Relaxed point defects in Ti5Al2C3 (R-3m)

Each is one defect in a periodic cell, named by the atoms that it adds and removes. Nearby atoms may have rearranged, and its site needn't be the most stable one. Unless it was free, the lattice is the bulk crystal's, which may come from another functional.

S in place of one C atom (Al18C26STi45), relaxed in r2SCAN:
90
Lattice="-3.0635 3.5374 16.1781 -7.6588 -4.4218 16.1781 -1.5318 -0.8844 32.3563" pbc="T T T"
Ti -3.046 -1.758 6.935
Ti -1.532 0.864 6.935
C -1.532 -0.884 8.086
Al -3.037 -1.753 11.541
Al -1.532 0.852 11.541
Ti -4.593 -2.652 13.804
Ti -3.061 0.001 13.815
C -6.127 -3.537 14.879
C -4.595 -0.885 14.884
C -1.531 -0.884 14.889
C -3.062 1.77 14.885
Ti -7.658 -4.421 16.175
Ti -3.064 -1.769 16.178
Ti -4.595 0.884 16.178
C -4.596 -2.653 17.467
C -3.063 0 17.472
Ti -6.129 -3.539 18.541
Ti -4.598 -0.886 18.541
Ti -3.066 1.769 18.544
Ti -1.534 -0.886 18.553
Al -7.656 -4.42 20.839
Al -6.099 -1.785 20.815
Al -3.09 -1.784 20.816
Al -4.594 0.884 20.839
Ti -7.537 -0.954 23.048
Ti -1.653 -0.954 23.048
Ti -6.125 -3.536 23.119
Ti -4.595 -0.886 23.119
Ti -3.081 1.779 23.114
C -7.654 -2.661 24.267
C -4.595 -2.653 24.271
C -6.118 0 24.267
C -3.073 0 24.267
Ti -7.661 -4.423 25.415
Ti -6.11 -1.779 25.421
Ti -3.081 -1.779 25.421
Ti -4.595 0.886 25.415
Al -6.13 -3.539 27.696
Al -7.642 -0.896 27.701
Al -4.596 -0.884 27.696
Al -1.55 -0.895 27.701
Al -3.091 1.785 27.719
Ti -7.657 -4.421 29.994
Ti -9.189 -1.769 29.982
Ti -6.124 -1.769 29.991
Ti -3.062 -1.768 29.991
Ti -4.593 0.886 29.993
C -7.659 -2.652 31.064
C -4.595 -2.653 31.065
C -6.128 0 31.062
C -3.062 0.001 31.064
Ti -9.19 -3.537 32.358
Ti -6.128 -3.538 32.359
Ti -7.66 -0.885 32.354
Ti -4.595 -0.884 32.356
C -9.19 -1.77 33.649
C -6.128 -1.77 33.649
C -3.064 -1.769 33.648
C -7.659 -4.422 33.655
C -4.595 0.885 33.65
Ti -7.661 -2.653 34.731
Ti -4.596 -2.654 34.722
Ti -6.129 -0.001 34.719
Ti -3.065 -0.002 34.722
Al -9.207 -3.526 37.011
Al -6.109 -3.527 37.011
Al -7.659 -0.852 36.994
Al -4.595 -0.883 37.017
Ti -7.658 -2.513 39.226
Ti -6.128 0.001 39.298
S -7.659 -4.422 40.445
C -9.195 -1.761 40.445
C -6.122 -1.761 40.445
C -4.6 0.876 40.445
Ti -7.659 -0.864 41.599
Ti -4.594 -0.885 41.593
Ti -9.312 -3.468 41.664
Ti -6.006 -3.467 41.664
Al -7.661 -2.633 43.88
Al -6.127 -0.001 43.874
Ti -9.19 -3.536 46.16
Ti -7.657 -0.882 46.169
C -9.19 -1.77 47.242
Ti -10.721 -2.653 48.536
Ti -7.66 -2.654 48.532
C -9.191 -3.536 49.827
C -7.661 -0.885 49.827
Ti -9.192 -1.77 50.909
Al -10.72 -2.673 53.189
Ti -10.723 -2.794 57.842
